Relaxed structures from a DFT study of these cases:
- the reaction Ni* + 2 Cl* → Ni vacancy + NiCl2(g) at a top Ni atom (originally bonded to 5 Cl) on NiCl2(10-14)
- a top Ni atom (originally bonded to 5 Cl) carrying 1 HCOO (the surface has 1 Cl fewer) on NiCl2(10-14)
- a top Ni atom (originally bonded to 5 Cl) carrying 2 HCOO (the surface has 2 Cl fewer) on NiCl2(10-14)
- the reaction Ni(HCOO)* + Cl* + HCOOH(g) → Ni(HCOO)2* + HCl(g) at a top Ni atom (originally bonded to 5 Cl) on NiCl2(10-14)
- the reaction Ni(HCOO)2* → Ni vacancy + Ni(HCOO)2(g) at a top Ni atom (originally bonded to 5 Cl) on NiCl2(10-14)
- the reaction Ni* + 2 Cl* + 2 HCOOH(g) → Ni vacancy + Ni(HCOO)2(g) + 2 HCl(g) at a top Ni atom (originally bonded to 5 Cl) on NiCl2(10-14)
- the etch reaction NiCl2(s) + 2 HCOOH(g) → Ni(HCOO)2(g) + 2 HCl(g) of bulk NiCl2 (R-3m)

They can include metastable forms and reference structures, such as a clean host or a free molecule. Learned potentials proposed many of the starting structures, and made any amorphous part.

A slab (2 C, 46 Cl, 2 H, 24 Ni and 4 O atoms, net moment 48 μB), relaxed in r2SCAN+rVV10 with the first 18 atoms held:
78
Lattice="12.4831 0 0 -4.6805 11.5724 0 0 0 27.5" pbc="T T F"
Cl 9.55 1.821 6
Cl 6.689 3.749 6
Cl 3.828 5.678 6
Cl 0.968 7.607 6
Cl -1.893 9.536 6
Cl 7.73 11.464 6
Cl 4.924 1.132 6.312
Cl 2.064 3.06 6.312
Cl -0.797 4.989 6.312
Cl 8.825 6.918 6.312
Cl 5.965 8.847 6.312
Cl 3.104 10.775 6.312
Ni 7.295 1.563 6.384
Ni 4.435 3.492 6.384
Ni 1.574 5.42 6.384
Ni -1.287 7.349 6.384
Ni 8.336 9.278 6.384
Ni 5.475 11.207 6.384
Ni 4.865 1.047 8.718
Cl 7.22 1.46 8.703
Cl -0.337 2.572 8.749
Ni 1.999 2.973 8.724
Cl 4.362 3.384 8.706
Cl 9.271 4.506 8.748
Ni -0.858 4.896 8.717
Cl 1.506 5.314 8.7
Ni 8.767 6.823 8.72
Cl -1.357 7.242 8.7
Ni 5.908 8.756 8.717
Cl 8.262 9.169 8.701
Ni 3.048 10.695 8.709
Cl 5.404 11.097 8.7
Cl 2.513 0.642 8.767
Cl 6.415 6.421 8.779
Cl 3.554 8.36 8.752
Cl 0.694 10.288 8.754
Cl 4.82 0.975 11.114
Cl 9.772 2.134 11.145
Ni -0.433 2.504 11.146
Cl 1.942 2.9 11.122
Ni 9.253 4.396 11.135
Cl -0.876 4.846 11.103
Cl 8.726 6.768 11.105
Ni 3.514 8.294 11.132
Cl 5.858 8.707 11.109
Ni 0.646 10.222 11.136
Cl 2.998 10.624 11.101
Cl 0.105 0.17 11.207
Ni 2.463 0.583 11.154
Cl 4.025 5.965 11.179
Ni 6.386 6.379 11.175
Cl 1.156 7.883 11.169
Cl -1.706 9.81 11.183
Cl 6.883 4.036 11.329
Ni 0.061 0.059 13.519
Cl 9.226 4.528 13.513
Ni 3.955 5.854 13.489
Ni 1.092 7.775 13.483
Ni -1.756 9.716 13.501
Cl 2.43 0.497 13.57
Cl 6.302 6.411 13.603
Cl 3.447 8.214 13.562
Cl 0.617 10.149 13.559
Cl -0.348 2.419 13.674
Ni 6.878 4.15 13.717
Cl 4.598 3.686 13.846
H 4.016 10.845 13.804
O 5.985 11.146 13.757
C 9.504 0.008 13.923
Cl 1.699 5.588 13.873
Cl -1.148 7.528 13.896
Cl 8.494 9.445 13.921
O 9.111 1.165 14.235
Ni 10.095 2.749 14.622
O 7.083 3.849 15.64
O 9.16 3.148 16.233
C 7.984 3.55 16.453
H 7.72 3.644 17.517

A slab (2 C, 46 Cl, 2 H, 24 Ni and 4 O atoms, net moment 48 μB), relaxed in r2SCAN+rVV10 with the first 18 atoms held:
78
Lattice="12.4831 0 0 -4.6805 11.5724 0 0 0 27.5" pbc="T T F"
Cl 9.55 1.821 6
Cl 6.689 3.749 6
Cl 3.828 5.678 6
Cl 0.968 7.607 6
Cl -1.893 9.536 6
Cl 7.73 11.464 6
Cl 4.924 1.132 6.312
Cl 2.064 3.06 6.312
Cl -0.797 4.989 6.312
Cl 8.825 6.918 6.312
Cl 5.965 8.847 6.312
Cl 3.104 10.775 6.312
Ni 7.295 1.563 6.384
Ni 4.435 3.492 6.384
Ni 1.574 5.42 6.384
Ni -1.287 7.349 6.384
Ni 8.336 9.278 6.384
Ni 5.475 11.207 6.384
Cl 2.519 0.636 8.734
Ni 4.871 1.043 8.711
Cl 7.231 1.459 8.702
Ni 1.992 2.964 8.723
Cl 4.353 3.379 8.697
Cl 1.494 5.305 8.709
Cl 6.409 6.444 8.723
Ni 8.765 6.825 8.711
Cl -1.357 7.235 8.704
Cl 3.557 8.369 8.74
Ni 5.908 8.771 8.71
Cl 8.267 9.174 8.694
Cl 0.706 10.286 8.742
Ni 3.053 10.696 8.715
Cl 5.406 11.113 8.702
Cl -0.364 2.58 8.807
Cl 9.293 4.49 8.793
Ni -0.859 4.899 8.755
Cl 0.125 0.132 11.118
Ni 2.486 0.551 11.112
Cl 4.83 0.961 11.097
Cl 1.973 2.879 11.11
Cl 6.827 4.039 11.065
Cl 3.995 5.96 11.128
Ni 6.353 6.374 11.106
Cl 8.696 6.792 11.079
Cl 1.164 7.872 11.146
Ni 3.514 8.297 11.126
Cl 5.855 8.704 11.098
Cl -1.685 9.777 11.135
Ni 0.667 10.211 11.127
Cl 3.01 10.624 11.108
Ni -0.383 2.495 11.218
Ni 9.191 4.451 11.195
Cl -0.917 4.837 11.192
Cl 9.763 2.163 11.417
O 8.726 4.629 13.194
Ni 6.777 3.922 13.36
Ni 3.932 5.816 13.443
Ni -4.538 11.52 13.404
Cl 2.482 0.408 13.522
Cl 6.254 6.289 13.521
Ni 1.114 7.752 13.462
Cl 3.459 8.202 13.547
Ni -1.73 9.653 13.451
Cl 0.621 10.102 13.543
Cl -0.261 2.244 13.612
O 5.943 11.312 13.694
Cl 7.447 1.807 13.849
Ni 9.802 1.848 13.833
Cl 4.533 3.626 13.789
Cl 1.689 5.565 13.846
Cl -1.139 7.471 13.846
Cl 8.495 9.351 13.855
C 9.411 4.601 14.284
O 9.891 3.579 14.781
H 9.546 5.555 14.81
C 5.656 11.271 14.95
O 9.854 0.69 15.517
H 5.855 10.346 15.508

A slab (2 C, 46 Cl, 2 H, 24 Ni and 4 O atoms, net moment 48 μB), relaxed in r2SCAN+rVV10 with the first 18 atoms held:
78
Lattice="12.4831 0 0 -4.6805 11.5724 0 0 0 27.5" pbc="T T F"
Cl 9.55 1.821 6
Cl 6.689 3.749 6
Cl 3.828 5.678 6
Cl 0.968 7.607 6
Cl -1.893 9.536 6
Cl 7.73 11.464 6
Cl 4.924 1.132 6.312
Cl 2.064 3.06 6.312
Cl -0.797 4.989 6.312
Cl 8.825 6.918 6.312
Cl 5.965 8.847 6.312
Cl 3.104 10.775 6.312
Ni 7.295 1.563 6.384
Ni 4.435 3.492 6.384
Ni 1.574 5.42 6.384
Ni -1.287 7.349 6.384
Ni 8.336 9.278 6.384
Ni 5.475 11.207 6.384
Cl 2.518 0.634 8.737
Ni 4.874 1.042 8.71
Cl 7.233 1.465 8.704
Ni 1.999 2.962 8.715
Cl 4.36 3.378 8.698
Cl 1.495 5.301 8.706
Cl 6.415 6.445 8.741
Ni 8.765 6.832 8.718
Cl -1.354 7.238 8.702
Cl 3.559 8.373 8.733
Ni 5.909 8.771 8.712
Cl 8.264 9.18 8.693
Cl 0.705 10.287 8.735
Ni 3.052 10.698 8.712
Cl 5.407 11.113 8.703
Cl -0.368 2.574 8.805
Cl 9.289 4.494 8.819
Ni -0.863 4.901 8.752
Ni 2.491 0.55 11.123
Cl 4.835 0.956 11.096
Cl 1.989 2.881 11.09
Cl 4 5.969 11.107
Ni 6.358 6.392 11.132
Cl 8.703 6.826 11.08
Cl 1.157 7.864 11.125
Ni 3.508 8.295 11.121
Cl 5.848 8.718 11.098
Cl -1.691 9.778 11.127
Ni 0.66 10.202 11.116
Cl 3.002 10.623 11.105
Cl 0.132 0.138 11.159
Ni -0.358 2.501 11.198
Cl 6.862 4.056 11.168
Ni 9.203 4.491 11.233
Cl -0.899 4.839 11.183
Cl 9.75 2.185 11.454
O 8.802 4.782 13.23
Ni 3.918 5.795 13.418
Ni 1.102 7.727 13.441
Ni -1.739 9.643 13.443
Cl 2.5 0.398 13.536
Ni 6.826 4.06 13.519
Cl 6.216 6.354 13.542
Cl 3.428 8.182 13.531
Cl 0.615 10.088 13.534
Ni -4.548 11.538 13.474
Cl -0.156 2.303 13.579
Cl 4.534 3.599 13.666
Ni 9.971 1.998 13.773
Cl 1.674 5.535 13.816
Cl -1.152 7.455 13.82
Cl 8.5 9.352 13.849
Cl 5.672 11.332 13.949
O 7.928 2.155 14.089
C 9.478 4.736 14.313
O 10.111 3.74 14.697
H 9.459 5.623 14.957
C 7.648 2.535 15.282
O 7.049 3.607 15.483
H 7.958 1.91 16.13

A slab (2 C, 46 Cl, 2 H, 24 Ni and 4 O atoms, net moment 48 μB), relaxed in r2SCAN+rVV10 with the first 18 atoms held:
78
Lattice="12.4831 0 0 -4.6805 11.5724 0 0 0 27.5" pbc="T T F"
Cl 9.55 1.821 6
Cl 6.689 3.749 6
Cl 3.828 5.678 6
Cl 0.968 7.607 6
Cl -1.893 9.536 6
Cl 7.73 11.464 6
Cl 4.924 1.132 6.312
Cl 2.064 3.06 6.312
Cl -0.797 4.989 6.312
Cl 8.825 6.918 6.312
Cl 5.965 8.847 6.312
Cl 3.104 10.775 6.312
Ni 7.295 1.563 6.384
Ni 4.435 3.492 6.384
Ni 1.574 5.42 6.384
Ni -1.287 7.349 6.384
Ni 8.336 9.278 6.384
Ni 5.475 11.207 6.384
Cl 2.515 0.635 8.749
Ni 4.865 1.042 8.717
Cl 7.223 1.457 8.701
Cl -0.361 2.569 8.74
Ni 1.998 2.965 8.707
Cl 4.361 3.381 8.699
Ni -0.864 4.898 8.722
Cl 1.492 5.309 8.701
Ni 8.769 6.828 8.733
Cl -1.362 7.24 8.704
Ni 5.91 8.761 8.726
Cl 8.267 9.167 8.704
Ni 3.049 10.693 8.724
Cl 5.406 11.102 8.702
Cl 9.276 4.504 8.774
Cl 6.426 6.435 8.763
Cl 3.56 8.368 8.756
Cl 0.7 10.287 8.758
Ni 2.467 0.578 11.138
Cl 4.822 0.974 11.108
Ni -0.397 2.493 11.118
Cl 1.958 2.9 11.076
Cl -0.921 4.83 11.124
Cl 4.013 5.97 11.129
Cl 8.723 6.757 11.144
Ni 3.515 8.299 11.146
Cl 5.865 8.694 11.124
Ni 0.654 10.226 11.147
Cl 3.004 10.626 11.122
Cl 0.111 0.15 11.18
Cl 9.719 2.069 11.204
Cl 6.889 4.023 11.168
Ni 9.223 4.427 11.175
Ni 6.374 6.36 11.157
Cl 1.153 7.887 11.166
Cl -1.707 9.809 11.173
O 9.061 4.204 13.277
Ni 3.918 5.797 13.433
Ni 0.043 0.117 13.508
Cl -0.349 2.48 13.473
Ni 6.776 3.897 13.498
Ni 1.089 7.774 13.48
Ni -1.791 9.728 13.489
Cl 2.427 0.501 13.55
Ni 9.723 2.16 13.572
Cl 4.463 3.584 13.613
Cl 6.295 6.233 13.568
Cl 3.453 8.182 13.557
Cl 0.595 10.138 13.564
Cl 1.662 5.581 13.84
O 7.67 1.988 13.914
Cl -1.179 7.532 13.87
Cl 8.44 9.483 13.893
Cl 5.618 11.538 14.06
C 9.522 4.478 14.469
H 9.525 5.521 14.798
C 7.426 2.256 15.152
O 9.909 3.554 15.187
O 6.91 3.344 15.457
H 7.69 1.518 15.918

A molecule (2 C, 2 H, 1 Ni and 4 O atoms, net moment 2 μB), relaxed in r2SCAN+rVV10:
9
pbc="F F F"
Ni 0.006 0.27 -0.509
O -0.579 1.118 1.217
C 0.427 1.865 1.09
O 1.173 1.741 0.072
H 0.662 2.616 1.853
O -1.162 -1.028 -1.415
C -0.429 -1.946 -0.938
O 0.571 -1.639 -0.237
H -0.67 -2.997 -1.134

A molecule (2 C, 2 H, 1 Ni and 4 O atoms, net moment 2 μB), relaxed in r2SCAN+rVV10:
9
pbc="F F F"
Ni -0.004 0 -0.004
O 0.747 -1.82 -0.368
C 1.485 -1.273 -1.237
O 1.404 -0.027 -1.428
H 2.19 -1.876 -1.821
O -0.786 1.811 0.332
C -1.484 1.273 1.238
O -1.367 0.035 1.461
H -2.184 1.877 1.827

A molecule (2 C, 2 H, 1 Ni and 4 O atoms), relaxed in r2SCAN+rVV10:
9
pbc="F F F"
Ni 0 0 0
O -1.278 0.121 -1.379
C -1.686 1.18 -0.816
O -1.077 1.527 0.239
H -2.519 1.763 -1.22
O 1.076 -1.527 -0.238
C 1.686 -1.18 0.816
O 1.278 -0.121 1.378
H 2.519 -1.763 1.22
